Relaxed structures: amorphous Ge38Si20Te23.1Se18.9

A learned potential made each cell by melting and quenching, and set its density. DFT then relaxed only the atoms.

A cell of the glass (Ge30Se15Si16Te18), relaxed in r2SCAN-D3:
79
Lattice="13.154 0 0 0 13.154 0 0 0 13.154" pbc="T T T"
Ge 8.029 2.73 0.148
Ge 11.006 3.88 0.382
Te 4.24 6.665 0.413
Te 1.968 2.862 0.509
Si 6.744 7.245 0.588
Ge 1.672 9.149 0.613
Se 11.635 1.573 0.92
Si 5.266 11.69 1.088
Si 9.448 1.014 1.345
Ge 7.463 4.967 1.306
Ge 0.623 6.823 1.343
Ge 12.358 9.856 1.3
Te 11.354 7.523 1.884
Ge 5.053 4.921 2.35
Se 8.519 10.215 2.384
Te 5.666 0.579 2.536
Ge 6.867 8.498 2.707
Ge 2.834 3.689 2.804
Ge 5.164 10.254 3.091
Se 11.124 4.497 3.33
Te 2.575 9.52 3.35
Te 11.935 11.403 3.325
Ge 8.84 5.072 3.377
Se 1.455 5.705 3.564
Si 9.237 1.06 3.738
Se 5.172 6.485 4.19
Te 2.14 1.833 4.443
Si 2.997 7.228 4.488
Ge 9.758 10.244 4.513
Te 7.797 3.011 4.632
Se 8.547 7.114 4.662
Ge 5.971 12.121 4.715
Te 11.535 1.182 4.907
Ge 8.465 12.416 5.115
Ge 4.608 2.172 5.32
Ge 11.327 4.711 5.745
Te 12.191 8.431 6.097
Si 10.286 6.814 6.231
Ge 0.524 4.253 6.569
Ge 10.241 2.685 6.66
Se 4.446 4.207 6.692
Se 2.836 7.578 6.716
Ge 4.913 0.118 6.784
Te 0.943 12.657 7.14
Ge 8.719 0.734 7.18
Ge 0.609 6.724 7.402
Ge 6.599 6.813 8.046
Si 6.569 1.262 8.173
Si 5.196 3.14 8.488
Te 9.277 6.89 8.506
Ge 3.195 12.705 8.56
Te 12.194 3.099 8.682
Si 12.559 0.576 8.817
Se 7.066 10.649 8.83
Se 10.795 10.713 8.852
Ge 10.259 13.02 8.887
Te 3.219 1.986 9.689
Ge 12.802 7.303 9.709
Ge 6.375 8.575 9.893
Te 6.116 4.976 10.025
Se 3.986 8.969 10.33
Si 6.902 0.781 10.443
Si 3.908 11.262 10.531
Si 6.164 11.778 10.586
Se 0.629 9.363 10.704
Si 12.117 10.936 10.697
Te 1.364 5.442 10.776
Si 9.186 0.554 10.948
Se 0.023 13.018 10.92
Te 9.559 3.111 11.162
Ge 3.836 4.456 11.737
Se 9.716 8.61 11.855
Si 7.476 8.857 12.105
Se 5.989 1.821 12.336
Ge 10.809 10.633 12.678
Ge 7.034 11.144 12.714
Te 3.117 12.08 12.87
Si 9.119 12.374 12.955
Ge 0.243 4.773 13.086

A cell of the glass (Ge31Se15Si16Te19), relaxed in r2SCAN-D3:
81
Lattice="13.2717 0 0 0 13.2717 0 0 0 13.2717" pbc="T T T"
Se 0.956 11.07 0.061
Si 7.501 6.103 0.369
Si 7.806 2.808 0.649
Ge 11.916 10.86 0.64
Si 5.432 3.104 1.015
Si 2.096 1.256 1.154
Si 5.369 5.475 1.196
Te 0.954 3.54 1.293
Ge 12.686 6.479 1.601
Si 9.507 8.803 1.613
Ge 2.484 7.837 1.694
Ge 11.418 13.075 1.655
Te 8.29 10.918 2.005
Ge 4.396 1.174 2.132
Ge 8.661 6.739 2.345
Te 4.048 10.386 2.333
Te 9.595 2.738 2.433
Ge 0.638 13.042 2.397
Te 11.886 9.01 2.557
Ge 10.578 5.238 2.699
Ge 1.424 10.729 3.154
Se 5.016 6.359 3.351
Si 1.484 3.4 3.735
Se 3.65 2.683 4.082
Ge 7.18 7.209 4.216
Ge 9.312 10.505 4.526
Te 0.417 1.215 4.697
Te 1.028 5.592 4.748
Ge 4.589 10.298 4.996
Ge 7.023 9.569 5.05
Ge 10.393 5.309 5.186
Ge 4.635 4.623 5.29
Te 5.128 13.058 5.492
Te 8.977 12.979 5.591
Te 6.853 3.298 5.709
Se 1.567 11.112 5.706
Ge 8.043 5.563 5.841
Si 2.382 13.188 5.864
Te 11.158 7.684 5.965
Se 3.32 7.842 6.298
Se 11.42 3.982 6.893
Ge 2.637 5.538 7.01
Ge 6.867 9.013 7.482
Te 11.583 10.539 7.807
Si 9.502 11.999 7.83
Ge 11.653 6.12 8.035
Ge 7.733 6.749 7.973
Ge 5.705 12.475 8.031
Si 2.178 0.512 8.119
Si 4.663 8.225 8.118
Se 3.242 2.525 8.466
Si 7.527 11.001 8.615
Se 0.018 0.78 8.744
Ge 0.768 6.406 8.907
Te 5.432 5.991 9.041
Se 6.431 1.257 9.093
Ge 3.522 12.024 9.062
Te 9.984 0.606 9.419
Ge 3.188 9.591 9.486
Te 9.639 6.397 9.674
Ge 0.961 8.657 10.254
Ge 12.49 10.538 10.253
Ge 2.463 2.731 10.732
Te 0.707 4.636 10.939
Se 7.411 11.272 10.883
Ge 13.238 12.916 10.93
Si 5.969 0.744 11.251
Ge 3.968 12.598 11.373
Si 9.55 12.501 11.454
Te 5.033 3.213 11.721
Si 10.695 10.444 11.854
Te 4.234 9.994 11.986
Ge 1.977 0.626 12.071
Se 7.525 7.861 12.155
Se 8.468 4.392 12.421
Te 11.737 6.915 12.404
Se 11.46 0.638 12.503
Si 9.722 8.47 12.619
Ge 1.801 8.912 12.677
Se 7.722 0.621 12.885
Se 3.752 6.494 13.248

A cell of the glass (Ge30Se15Si16Te18), relaxed in r2SCAN-D3:
79
Lattice="13.154 0 0 0 13.154 0 0 0 13.154" pbc="T T T"
Ge 8.362 1.198 0.132
Ge 5.974 9.615 0.381
Si 8.842 12.031 0.371
Se 1.428 5.986 0.525
Ge 6.246 2.378 0.594
Ge 1.991 8.289 0.898
Si 10.088 2.659 0.953
Se 9.152 4.786 0.994
Te 11.238 12.057 1.168
Ge 11.608 5.844 1.34
Se 10.742 8.157 1.428
Ge 4.378 8.209 1.733
Se 4.471 1.008 1.775
Te 5.028 5.662 1.813
Si 7.257 11.093 1.783
Ge 2.508 5.083 2.423
Te 1.869 11.533 2.389
Te 1.511 2.723 2.805
Si 0.903 9.213 2.816
Si 5.707 12.508 2.843
Ge 6.693 3.198 3.011
Se 10.534 2.285 3.185
Si 11.744 9.098 3.292
Ge 8.979 4.346 3.511
Si 10.829 11.26 3.555
Te 8.39 10.342 3.888
Si 3.935 11.336 3.93
Ge 4.617 2.243 4.122
Ge 12.511 3.768 4.139
Ge 4.292 8.974 4.119
Te 7.056 0.79 4.419
Se 1.812 5.982 4.524
Si 2.053 8.268 4.581
Se 11.446 8.027 5.324
Ge 10.834 13.057 5.405
Te 7.714 7.001 5.812
Te 13.108 1.614 5.862
Se 3.444 12.458 5.855
Si 5.484 8.166 6.077
Ge 1.268 9.421 6.543
Ge 9.957 9.662 6.672
Te 12.067 11.404 7.107
Se 4.037 6.738 7.164
Si 3.24 10.619 7.259
Te 6.008 10.216 7.619
Te 13.032 5.319 7.689
Te 8.679 13 7.872
Te 7.165 3.536 7.983
Ge 10.776 3.8 7.989
Se 3.338 2.844 8.126
Si 7.417 6.046 8.153
Ge 13.127 7.987 8.167
Ge 12.422 1.917 8.479
Ge 10.792 8.607 8.833
Si 5.37 6.808 9.028
Ge 11.101 12.84 9.224
Te 2.36 11.834 9.267
Ge 5.117 3.378 9.623
Ge 9.263 6.753 9.572
Ge 1.528 2.714 9.665
Ge 5.41 9.046 9.9
Ge 0.655 5.026 10.226
Te 1.688 7.533 10.154
Si 7.889 12.783 10.232
Se 10.077 4.606 10.311
Ge 5.461 12.771 10.447
Se 4.734 5.47 10.72
Se 8.81 1.587 10.975
Ge 3.354 10.115 10.968
Te 11.074 9.94 11.069
Si 8.742 10.962 11.421
Ge 5.041 1.82 11.545
Si 7.207 9.179 11.501
Se 8.226 7.167 11.72
Ge 11.922 5.141 11.91
Te 2.449 1.92 12.013
Ge 1.176 9.468 12.011
Te 12.128 2.584 12.637
Se 4.663 11.512 12.562

A cell of the glass (Ge30Se15Si16Te18), relaxed in r2SCAN-D3:
79
Lattice="13.154 0 0 0 13.154 0 0 0 13.154" pbc="T T T"
Ge 10.34 3.057 0.088
Ge 9.197 8.024 0.352
Te 0.237 8.404 0.356
Te 2.794 11.534 0.479
Ge 0.221 12.413 0.496
Ge 0.489 1.901 0.577
Ge 3.008 2.109 0.597
Ge 6.626 4.757 0.646
Se 3.084 6.266 0.801
Ge 6.203 9.178 1.127
Ge 4.245 4.219 1.173
Si 12.412 10.42 1.691
Te 9.925 10.158 1.914
Te 8.23 3.189 1.983
Si 11.765 2.372 2.084
Te 7.273 6.968 2.095
Te 5.959 13.114 2.511
Te 11.446 6.303 2.562
Si 3.8 1.283 2.703
Ge 0.767 7.307 2.938
Se 11.492 0.467 3.379
Ge 2.812 11.114 3.367
Se 2.004 0.249 3.689
Te 4.134 3.578 3.734
Si 11.974 4.121 3.689
Te 0.289 10.081 3.992
Ge 7.2 1.796 4.057
Ge 9.581 1.218 4.715
Se 6.362 9.599 4.95
Te 0.885 4.625 5.069
Te 8.539 5.277 5.144
Ge 4.966 11.57 5.138
Ge 10.458 3.424 5.471
Se 9.881 10.722 5.827
Ge 6.449 3.676 6.188
Se 11.358 7.49 6.639
Te 2.407 7.79 6.589
Si 7.768 10.305 6.653
Ge 9.604 12.963 6.734
Si 12.627 5.638 6.991
Te 3.89 1.969 7.23
Ge 9.165 6.608 7.31
Se 3.591 11.165 7.278
Ge 11.473 3.765 7.798
Se 5.24 5.681 7.817
Ge 7.394 12.473 7.811
Te 12.985 11.342 7.894
Si 7.846 8.473 8.119
Ge 1.487 5.963 8.18
Te 7.932 2.596 8.334
Ge 11.518 0.277 8.435
Ge 3.689 9.063 8.446
Ge 2.168 3.463 8.561
Ge 9.429 4.673 8.817
Si 5.734 7.632 8.854
Ge 4.659 12.938 8.86
Ge 13.092 2.2 9.029
Ge 5.635 3.491 9.687
Si 8.44 11.612 9.83
Si 9.012 9.315 9.986
Si 12.774 10.066 10.005
Se 11.154 8.412 10.221
Ge 1.876 9.103 10.238
Te 2.181 13.12 10.269
Se 1.486 6.728 10.43
Ge 10.284 12.996 10.614
Se 3.047 3.801 10.814
Se 9.263 5.447 11.055
Si 5.934 7.367 11.205
Ge 6.856 5.105 11.346
Se 5.83 1.447 11.36
Te 6.481 11.268 11.445
Si 3.59 1.641 11.507
Te 12.649 3.173 11.572
Se 12.001 11.44 11.741
Si 7.533 8.954 11.845
Se 9.398 0.869 12.52
Si 2.525 9.222 12.566
Si 4.458 7.897 13.012

A cell of the glass (Ge30Se15Si16Te19), relaxed in r2SCAN-D3:
80
Lattice="13.2234 0 0 0 13.2234 0 0 0 13.2234" pbc="T T T"
Se 6.783 3.136 0.271
Te 2.135 10.881 0.804
Ge 12.208 3.321 1.011
Ge 0.052 5.581 1.152
Se 7.434 6.6 1.598
Te 5.779 12.993 1.619
Ge 2.081 1.358 1.737
Te 10.819 6.603 1.745
Ge 10.604 12.564 1.674
Ge 3.602 5.387 1.791
Ge 12.828 1.094 1.948
Ge 9.973 3.916 2.034
Si 3.327 12.611 2.209
Se 1.704 6.659 2.503
Si 5.411 6.692 2.705
Te 9.02 10.094 2.748
Se 9.101 0.955 2.918
Ge 3.352 3.16 2.971
Se 4.771 8.881 2.978
Te 5.919 2.422 3.709
Ge 6.78 9.604 4.12
Te 12.964 9.016 4.233
Si 10.915 3.669 4.298
Ge 11.182 7.04 4.451
Te 12.363 1.451 4.621
Te 3.259 12.114 4.649
Si 10.052 0.357 4.881
Ge 5.838 6.011 4.953
Ge 9.496 11.262 5.04
Se 12.5 5.162 5.112
Ge 5.536 0.133 5.204
Te 2.179 2.832 5.355
Si 6.817 3.919 5.566
Si 7.243 7.818 5.619
Ge 7.099 11.478 5.699
Ge 9.235 3.818 6.11
Te 3.514 6.603 6.122
Si 9.489 7.542 6.246
Si 12.675 9.6 6.626
Ge 10.315 9.735 6.749
Te 9.248 1.334 7.034
Si 3.212 4.332 7.087
Te 0.361 11.88 7.219
Ge 5.378 3.393 7.431
Te 5.019 0.859 7.676
Te 6.017 8.624 7.674
Se 0.393 7.942 7.9
Se 9.661 6.126 8.059
Ge 6.818 11.09 8.221
Se 0.951 1.701 8.828
Te 9.571 10.949 8.976
Ge 2.189 3.658 9.337
Te 6.714 4.307 9.614
Si 0.598 11.268 9.659
Si 13.128 8.998 9.874
Se 2.874 11.411 10.001
Ge 9.056 7.228 10.189
Ge 10.771 8.937 10.424
Se 0.183 4.868 10.47
Ge 6.742 8.501 10.467
Te 6.558 0.157 10.675
Se 10.084 3.413 10.925
Si 0.277 1.334 11.012
Se 12.515 12.487 11.106
Ge 5.825 2.553 11.388
Ge 5.741 6.262 11.425
Ge 3.459 3.137 11.471
Se 1.438 8.411 11.476
Si 12.164 3.157 11.775
Ge 8.917 11.423 11.878
Ge 9.738 5.623 12.03
Si 3.113 12.233 12.121
Ge 1.22 6.174 12.249
Ge 2.233 1.27 12.447
Ge 3.573 5.343 12.519
Si 5.429 12.083 12.521
Si 7.422 5.28 12.889
Te 10.736 9.742 12.852
Se 9.418 0.253 12.998
Te 6.694 9.926 12.965

A cell of the glass (Ge30Se15Si16Te18), relaxed in r2SCAN-D3:
79
Lattice="13.154 0 0 0 13.154 0 0 0 13.154" pbc="T T T"
Si 7.983 2.264 0.244
Ge 10.66 6.058 0.278
Ge 7.647 12.939 0.339
Te 10.473 2.749 0.616
Se 13.07 7.03 0.561
Se 1.388 3.815 0.747
Te 10.177 11.967 0.914
Ge 3.192 2.121 1.192
Se 4.734 4.32 1.394
Ge 8.75 8.259 1.882
Si 6.8 3.466 1.965
Te 4.297 11.802 2.074
Te 0.65 10.887 2.21
Ge 10.964 0.935 2.391
Se 0.18 1.272 2.524
Se 6.397 8.189 2.508
Si 6.617 12.78 2.539
Si 0.211 6.949 2.857
Ge 9.538 10.356 2.916
Si 9.82 6.288 3.055
Te 2.736 6.757 3.397
Se 11.943 5.28 3.519
Ge 6.372 1.76 3.561
Ge 7.961 4.852 3.641
Si 0.015 9.109 3.817
Ge 4.31 4.565 3.91
Si 7.749 11.441 4.08
Ge 0.964 12.775 4.104
Si 3.398 12.614 4.298
Ge 6.333 9.541 4.549
Si 9.985 1.226 4.615
Se 2.672 2.904 4.597
Si 11.052 9.643 4.616
Si 4.434 1.486 4.946
Ge 8.19 2.74 4.876
Ge 6.32 6.192 5.173
Ge 9.921 7.561 5.188
Ge 3.888 10.646 5.674
Se 11.803 1.993 5.759
Ge 9.053 12.53 5.79
Te 1.417 9.563 5.903
Ge 2.771 7.13 6.115
Se 7.749 8.253 6.126
Si 12.712 13.057 6.156
Si 11.048 11.335 6.25
Te 0.454 5.805 6.617
Se 5.214 1.337 7.085
Ge 7.281 2.652 7.209
Ge 11.148 6.979 7.438
Ge 6.438 5.044 7.538
Ge 8.426 0.512 7.937
Se 4.091 4.76 7.976
Se 11.123 10.173 8.179
Te 10.417 4.58 8.337
Te 3.883 11.08 8.294
Si 13.093 0.574 8.439
Se 1.136 2.527 8.459
Ge 5.574 8.723 8.966
Ge 1.271 6.121 9.1
Te 10.706 1.015 9.322
Ge 3.687 6.803 9.28
Ge 1.45 10.059 9.323
Se 7.22 6.408 9.4
Te 7.775 11.619 9.448
Se 0.532 12.312 10.122
Si 0.59 4.055 10.167
Te 12.463 7.568 10.176
Ge 10.908 11.559 10.234
Ge 11.482 5.075 10.79
Te 7.486 3.003 11.067
Ge 6.026 12.121 11.431
Te 5.844 9.422 11.566
Te 3.553 1.648 11.697
Ge 6.713 5.513 11.682
Te 3.837 5.869 11.749
Si 2.26 3.763 11.813
Te 2.207 9.711 11.877
Ge 12.79 9.273 12.377
Te 9.247 8.145 12.492
